Relaxed structures: amorphous Mo73Ir27

A learned potential made each cell by melting and quenching, and DFT then relaxed it at 0 K.

A cell of the glass, with its volume free (Ir26Mo71), relaxed in r2SCAN:
97
Lattice="11.5029 0 0 0 11.5029 0 0 0 11.5029" pbc="T T T"
Mo 0.427 9.306 0.097
Mo 1.83 11.455 0.249
Mo 10.005 7.517 0.33
Ir 8.895 5.057 0.367
Ir 3.217 9.254 0.459
Mo 8.069 1.286 0.826
Mo 6.059 3.399 0.781
Ir 9.229 10.161 0.777
Mo 10.278 2.9 1.174
Ir 5.673 8.538 1.187
Mo 4.946 0.427 1.285
Ir 6.596 6.005 1.431
Mo 3.963 5.968 1.493
Mo 1.307 4.372 1.946
Mo 1.568 1.774 1.998
Ir 3.823 3.131 1.995
Mo 1.238 7.115 2.115
Mo 10.877 0.122 2.372
Ir 8.216 8.051 2.378
Mo 7.092 10.725 2.404
Mo 8.123 3.808 2.514
Mo 10.216 5.939 2.469
Ir 10.834 8.806 2.519
Mo 1.674 10.338 2.692
Mo 3.485 8.59 2.899
Mo 6.133 1.763 3.127
Ir 8.766 1.371 3.456
Mo 5.462 4.494 3.533
Mo 11.059 2.931 3.554
Mo 5.751 7.501 3.591
Ir 3.638 0.968 3.711
Mo 3.184 5.962 3.834
Mo 9.107 10.214 3.939
Mo 7.73 5.973 4.018
Mo 5.169 10.272 3.963
Ir 0.558 5.374 4.278
Ir 1.01 1.093 4.536
Mo 2.647 3.45 4.492
Mo 10.009 7.396 4.639
Mo 1.151 7.973 4.639
Mo 11.365 10.133 4.933
Mo 9.717 4.544 5.016
Mo 7.57 3.248 5.204
Mo 2.68 10.438 5.175
Mo 7.43 0.112 5.393
Mo 7.659 8.505 5.357
Mo 5.095 2.723 5.499
Ir 3.757 8.065 5.473
Mo 10.104 1.412 5.746
Mo 5.471 5.787 5.797
Ir 4.942 0.19 6.096
Mo 2.311 5.911 6.197
Mo 0.691 3.439 6.399
Mo 2.672 1.493 6.557
Mo 8.214 6.082 6.708
Mo 5.718 9.194 6.681
Mo 11.199 6.019 6.911
Ir 0.703 11.394 6.938
Mo 10.162 8.34 7.11
Mo 9.283 10.832 7.148
Mo 3.827 4.199 7.182
Mo 1.377 8.556 7.175
Mo 9.343 3.719 7.503
Ir 6.515 3.772 7.642
Mo 7.891 1.618 7.699
Mo 3.531 10.357 7.771
Mo 3.89 7.329 7.92
Ir 7.667 8.37 8.162
Mo 4.64 1.695 8.332
Mo 6.448 11.074 8.442
Mo 6.163 6.287 8.474
Mo 11.025 1.625 8.633
Ir 2.084 3.018 8.707
Ir 11.349 4.333 8.939
Mo 2.104 5.809 8.852
Ir 0.017 10.08 9.034
Mo 9.141 6.136 9.219
Mo 1.925 0.47 9.287
Ir 11.47 7.377 9.409
Ir 4.651 4.051 9.641
Mo 2.393 8.837 9.555
Ir 5.358 8.861 9.616
Ir 8.728 0.264 9.772
Mo 9.331 9.219 9.849
Mo 9.275 3.005 10.152
Mo 7.081 4.694 10.202
Mo 6.448 1.774 10.254
Mo 4.263 11.114 10.306
Mo 4.833 6.534 10.746
Mo 7.453 7.565 10.937
Mo 3.595 1.998 10.971
Ir 0.798 2.661 10.973
Mo 10.882 0.506 11.205
Ir 2.049 6.936 11.238
Mo 6.811 10.501 11.188
Mo 2.777 4.427 11.309
Mo 11.438 5.246 11.329

A cell of the glass, with its volume free (Ir28Mo75), relaxed in r2SCAN:
103
Lattice="11.7315 0 0 0 11.7315 0 0 0 11.7315" pbc="T T T"
Mo 6.695 8.063 0.078
Mo 7.653 0.433 0.238
Ir 3.178 0.627 0.486
Mo 4.729 4.472 0.522
Mo 9.552 4.801 0.681
Mo 4.098 7.976 0.675
Mo 2.367 3.201 0.776
Ir 5.855 10.368 1.04
Ir 10.073 0.256 1.101
Mo 0.288 5.505 1.089
Mo 8.586 9.571 1.21
Mo 11.286 2.821 1.294
Ir 5.703 1.713 1.628
Mo 10.753 7.924 1.616
Ir 1.681 7.973 1.635
Ir 0.377 10.292 1.641
Mo 8.219 6.771 1.912
Mo 3.081 10.251 1.906
Ir 5.594 6.543 2.242
Mo 8.678 2.22 2.368
Mo 2.905 5.796 2.434
Ir 0.958 1.003 2.46
Mo 7.137 4.279 2.618
Ir 7.555 11.512 2.864
Mo 3.411 1.483 3.003
Mo 1.465 3.814 3.161
Mo 4.488 3.858 3.22
Mo 9.967 4.853 3.195
Mo 6.743 8.839 3.16
Mo 10.035 10.432 3.281
Mo 4.978 11.074 3.459
Mo 3.695 8.38 3.621
Mo 0.138 6.54 3.701
Ir 10.858 2.389 3.811
Mo 9.374 7.952 3.842
Mo 0.752 8.984 4.008
Mo 6.48 2.048 4.091
Ir 2.288 11.044 4.301
Mo 7.446 6.073 4.588
Mo 4.711 6.25 4.735
Ir 8.872 0.858 5.019
Ir 1.56 1.84 4.986
Mo 11.469 11.577 4.985
Ir 2.207 6.455 5.085
Mo 8.741 3.5 5.272
Mo 0.322 4.317 5.438
Mo 4.185 1.523 5.477
Ir 3.053 3.994 5.516
Ir 5.793 8.722 5.455
Mo 6.388 11.509 5.509
Mo 8.485 10.027 5.565
Ir 10.04 6.066 5.678
Mo 5.744 4.25 5.869
Mo 10.655 8.733 6.051
Mo 3.875 10.461 6.104
Ir 10.873 2.134 6.392
Mo 8.074 7.677 6.577
Ir 1.206 9.986 6.666
Mo 6.851 2.232 6.839
Mo 3.361 8.103 6.792
Mo 0.68 7.012 7.017
Ir 2.275 0.694 7.298
Mo 8.03 5.069 7.306
Mo 5.71 6.705 7.291
Mo 10.591 11.423 7.386
Mo 3.447 5.565 7.6
Mo 1.528 3.363 7.739
Mo 10.911 4.475 7.727
Mo 7.898 11.689 7.662
Mo 4.202 2.897 7.807
Mo 6.248 9.701 7.871
Mo 4.998 0.442 8.03
Mo 9.065 2.545 8.268
Ir 9.932 6.789 8.357
Mo 9.124 9.308 8.441
Mo 3.092 10.281 8.686
Mo 11.713 8.783 8.794
Mo 11.493 1.839 8.966
Mo 6.163 4.214 9.08
Ir 0.709 11.176 9.218
Mo 0.873 5.731 9.29
Ir 7.344 7.255 9.285
Ir 2.579 7.722 9.367
Mo 2.535 1.471 9.714
Mo 7.127 1.501 9.665
Mo 9.066 4.764 9.831
Mo 9.639 0.036 9.878
Ir 3.147 4.097 9.908
Mo 4.922 8.841 10.012
Mo 4.818 6.248 10.068
Mo 7.532 10.121 10.253
Mo 4.931 11.385 10.465
Mo 0.44 3.665 10.693
Mo 4.792 2.19 10.835
Ir 9.663 2.367 11.043
Mo 9.393 7.406 10.961
Ir 0.434 7.626 11.038
Mo 10.632 9.795 11.162
Mo 2.049 9.865 11.187
Mo 0.556 0.659 11.523
Ir 2.543 6.039 11.533
Mo 7.002 5.61 11.576
Mo 7.245 3.157 11.673

A cell of the glass, with its volume free (Ir26Mo71), relaxed in r2SCAN:
97
Lattice="11.5087 0 0 0 11.5087 0 0 0 11.5087" pbc="T T T"
Mo 4.402 0.938 0.045
Mo 5.383 3.666 0.412
Mo 6.873 11.07 0.456
Mo 7.764 4.737 0.636
Mo 10.485 4.954 0.593
Ir 4.526 9.456 0.595
Mo 8.855 9.351 0.667
Mo 1.526 0.972 0.926
Mo 1.537 9.57 0.927
Mo 7.853 2.129 1.361
Mo 10.481 2.493 1.474
Mo 3.535 5.196 1.611
Mo 6.796 8.209 1.555
Mo 10.796 11.412 1.74
Mo 1.207 3.777 1.992
Mo 1.014 6.793 1.973
Ir 9.126 6.633 2.061
Ir 3.466 2.225 2.175
Ir 10.732 8.825 2.189
Mo 5.846 1.13 2.375
Ir 3.458 7.792 2.538
Mo 3.271 10.944 2.461
Mo 6.422 5.88 2.577
Ir 8.316 11.176 2.91
Ir 5.812 10.18 2.973
Ir 8.44 4.006 3.054
Mo 5.476 3.602 3.243
Mo 10.881 4.763 3.474
Mo 1.105 1.224 3.552
Mo 1.391 9.544 3.554
Mo 8.319 8.596 3.674
Mo 9.906 1.586 3.835
Ir 1.897 5.559 4.105
Mo 11.236 7.4 4.232
Ir 5.677 7.87 4.231
Mo 2.935 3.254 4.384
Mo 7.219 1.844 4.457
Mo 4.206 0.873 4.576
Mo 4.5 5.599 4.59
Ir 10.485 10.401 4.567
Mo 8.933 6.035 4.718
Mo 2.496 7.758 5.201
Mo 4.592 9.919 5.343
Mo 0.517 3.474 5.378
Mo 7.003 4.445 5.367
Mo 7.37 10.185 5.399
Mo 2.057 10.988 5.467
Mo 9.387 3.496 5.674
Ir 11.446 1.079 6.053
Mo 9.551 8.128 6.068
Mo 4.926 2.803 6.197
Mo 7.008 7.122 6.169
Ir 8.8 0.767 6.259
Mo 11.495 5.771 6.471
Mo 0.641 8.798 6.508
Mo 2.88 4.957 6.693
Ir 2.318 2.113 6.847
Ir 4.446 7.291 6.782
Mo 6.256 0.541 6.866
Mo 10.178 10.342 7.23
Mo 5.475 4.899 7.447
Mo 3.842 0.196 7.523
Ir 5.82 9.48 7.64
Mo 2.957 9.284 7.664
Mo 7.581 2.735 7.765
Mo 8.667 5.381 7.8
Ir 10.59 3.279 7.877
Ir 1.136 11.232 7.988
Mo 8.187 8.585 8.177
Mo 1.944 6.792 8.329
Mo 10.607 7.549 8.525
Mo 1.561 3.904 8.626
Mo 10.171 0.956 8.716
Ir 6.35 6.863 8.802
Mo 7.861 11.277 8.889
Mo 4.7 2.597 8.98
Mo 2.256 1.487 9.503
Ir 10.873 5.254 9.479
Mo 0.949 9.013 9.526
Mo 4.224 8.232 9.56
Mo 5.261 11.101 9.579
Mo 3.889 5.313 9.747
Ir 6.689 4.488 9.754
Ir 9.806 9.675 9.94
Mo 9.01 3.414 10.198
Ir 6.822 1.775 10.363
Ir 6.764 8.926 10.411
Mo 2.79 10.612 10.42
Mo 8.497 6.762 10.465
Ir 0.23 11.384 10.548
Mo 0.166 2.702 10.651
Mo 1.422 5.325 11.064
Ir 9.272 0.699 11.173
Mo 2.891 3.235 11.253
Mo 2.68 7.509 11.424
Mo 11.073 7.462 11.367
Mo 5.459 6.597 11.478

A cell of the glass, with its volume free (Ir26Mo71), relaxed in r2SCAN:
97
Lattice="11.4994 0 0 0 11.4994 0 0 0 11.4994" pbc="T T T"
Ir 7.966 3.961 0
Ir 0.62 2.357 0.147
Ir 1.623 11.354 0.066
Mo 1.367 6.728 0.167
Mo 6.587 1.275 0.506
Mo 10.998 4.642 0.599
Mo 5.224 7.595 0.638
Ir 0.206 9.338 0.817
Mo 4.231 11.448 0.752
Mo 2.842 8.954 0.982
Mo 9.316 2.139 1.106
Ir 10.45 7.058 1.192
Ir 4.498 2.785 1.259
Mo 6.366 10.16 1.456
Mo 6.093 5.283 1.564
Mo 10.961 0.284 1.727
Mo 9.141 9.273 1.684
Mo 2.153 4.215 1.781
Mo 2.186 1.529 2.248
Mo 3.47 6.531 2.226
Ir 6.961 2.95 2.401
Mo 8.996 4.878 2.397
Mo 7.233 7.443 2.478
Mo 7.976 0.334 2.726
Mo 11.388 3.021 2.844
Mo 1.789 10.49 2.772
Mo 4.925 0.932 3.038
Mo 4.646 9.198 2.99
Mo 0.402 5.686 3.092
Mo 0.371 8.25 3.184
Mo 4.628 3.891 3.54
Mo 9.187 2.474 3.924
Mo 9.463 7.228 3.93
Ir 10.198 10.25 3.864
Mo 7.596 9.527 4.105
Mo 0.518 0.638 4.305
Mo 2.749 8.078 4.349
Ir 5.094 6.433 4.377
Mo 7.467 5.03 4.459
Ir 2.533 5.421 4.517
Mo 2.367 2.76 4.636
Mo 3.258 10.928 4.835
Mo 6.722 2.388 4.882
Ir 10.24 4.771 4.862
Mo 5.987 11.229 5.036
Ir 0.857 9.511 5.486
Mo 8.708 0.388 5.553
Mo 7.107 7.51 5.587
Ir 4.831 8.894 5.737
Mo 0.508 6.792 5.831
Mo 4.466 1.716 5.86
Mo 11.442 2.613 5.888
Mo 4.493 4.309 6.083
Mo 9.532 8.962 6.099
Ir 8.459 3.441 6.504
Mo 10.945 11.356 6.609
Mo 2.027 0.532 6.719
Mo 9.207 6.249 6.747
Mo 3.45 6.734 6.751
Ir 7.166 9.763 6.947
Ir 1.934 4.311 7.014
Mo 6.39 5.729 7.263
Mo 7.012 0.939 7.389
Mo 2.546 9.101 7.427
Ir 4.663 10.884 7.519
Mo 10.9 4.5 7.676
Mo 9.795 1.799 7.955
Ir 6.094 3.189 7.955
Mo 11.074 8.493 7.977
Mo 3.473 2.399 8.17
Mo 5.47 8.18 8.304
Mo 1.304 6.56 8.451
Mo 0.829 2.141 8.554
Mo 8.185 7.666 8.643
Mo 9.062 10.675 8.553
Mo 3.954 4.92 8.805
Mo 8.185 4.624 8.917
Ir 0.354 10.859 8.896
Ir 2.763 0.13 9.249
Mo 6.723 10.587 9.464
Ir 5.183 1.077 9.704
Mo 10.563 6.264 9.725
Ir 7.9 1.765 9.795
Mo 3.521 7.23 9.886
Mo 10.192 3.358 10.047
Mo 1.553 4.439 9.974
Ir 6.096 6.162 10.003
Ir 1.67 8.982 10.058
Mo 4.383 9.807 10.241
Mo 10.102 8.879 10.424
Mo 10.565 0.634 10.537
Mo 5.704 3.522 10.482
Mo 2.987 2.351 10.814
Mo 7.256 8.635 10.892
Ir 3.852 5.163 11.473
Mo 8.349 6.446 11.453
Ir 8.504 11.054 11.451

A cell of the glass, with its volume free (Ir28Mo75), relaxed in r2SCAN:
103
Lattice="11.7259 0 0 0 11.7259 0 0 0 11.7259" pbc="T T T"
Mo 5.826 2.447 0.069
Ir 9.568 4.161 0.118
Mo 7.129 7.409 0.1
Ir 4.608 9.43 0.197
Mo 8.938 10.828 0.511
Ir 11.708 8.569 0.601
Mo 2.481 7.763 0.752
Ir 6.185 11.628 0.822
Mo 7.184 4.828 1.014
Mo 8.259 1.913 1.211
Mo 9.796 6.435 1.24
Mo 1.999 10.408 1.251
Mo 1.071 1.346 1.381
Mo 4.595 4.197 1.39
Mo 5.082 6.873 1.373
Ir 0.665 5.984 1.626
Mo 3.75 1.34 1.751
Mo 2.104 3.734 1.959
Mo 6.5 9.188 1.994
Mo 9.296 8.885 2.104
Mo 11.137 3.672 2.188
Mo 11.553 10.613 2.615
Mo 10.35 1.129 2.657
Mo 6.175 2.241 2.728
Mo 3.604 9.09 2.841
Mo 3.28 6.102 2.931
Mo 8.578 3.755 3
Mo 7.797 11.332 2.994
Mo 7.921 6.934 3.094
Mo 0.751 8.117 3.141
Ir 5.044 11.211 3.149
Ir 6.024 5.283 3.498
Ir 2.327 11.397 3.634
Ir 10.482 5.929 3.72
Mo 1.367 2.127 3.867
Mo 3.991 3.451 4.008
Mo 5.282 7.874 4.242
Mo 1.303 5.105 4.267
Mo 10.025 10.148 4.514
Mo 7.541 9.242 4.626
Mo 8.497 1.348 4.699
Ir 10.7 3.157 4.694
Mo 4.104 1.122 4.908
Ir 2.619 7.705 5.02
Ir 6.663 3.191 5.115
Mo 8.429 5.044 5.207
Mo 11.017 0.628 5.412
Mo 1.021 9.997 5.368
Ir 6.346 11.522 5.415
Mo 11.719 7.494 5.527
Ir 9.186 7.529 5.63
Mo 4.299 5.485 5.695
Mo 3.715 10.041 5.767
Mo 2.075 3.5 6.131
Mo 6.69 6.843 6.124
Ir 1.92 0.712 6.205
Mo 11.168 4.918 6.626
Ir 8.812 11.202 6.728
Ir 4.558 3.001 6.756
Mo 9.037 3.165 6.864
Mo 1.776 6.039 6.919
Mo 6.094 9.31 6.863
Ir 10.681 9.248 7.103
Mo 6.969 1.739 7.262
Ir 0.074 2.426 7.332
Mo 4.134 7.341 7.412
Ir 4.529 0.291 7.494
Mo 1.71 8.689 7.591
Mo 8.61 5.701 7.727
Ir 11.508 11.55 7.849
Mo 6.226 4.692 7.854
Mo 8.414 8.559 8.191
Mo 10.952 6.846 8.267
Mo 2.757 2.02 8.491
Mo 2.218 11.063 8.453
Mo 6.843 11.167 8.485
Mo 9.494 1.402 8.578
Mo 3.658 4.77 8.644
Ir 6.392 7.221 8.944
Mo 4.475 9.481 8.925
Mo 1.177 4.413 9.002
Mo 5.393 2.437 9.232
Mo 10.398 3.976 9.296
Mo 9.527 10.644 9.431
Mo 1.896 7.029 9.511
Mo 11.596 9.098 9.653
Mo 0.5 1.628 9.811
Mo 7.852 3.413 9.927
Mo 8.54 6.017 10.193
Mo 4.692 0.05 10.351
Mo 7.601 0.852 10.418
Ir 4.237 7.293 10.4
Mo 2.271 9.48 10.493
Ir 5.62 5.054 10.62
Mo 7.008 9.788 10.702
Mo 11.46 6.234 10.834
Ir 9.422 8.371 10.94
Ir 2.379 0.396 11.005
Mo 3.154 2.883 10.971
Mo 10.222 1.625 11.335
Ir 11.602 11.116 11.429
Ir 0.49 3.684 11.496
Mo 2.71 5.358 11.516
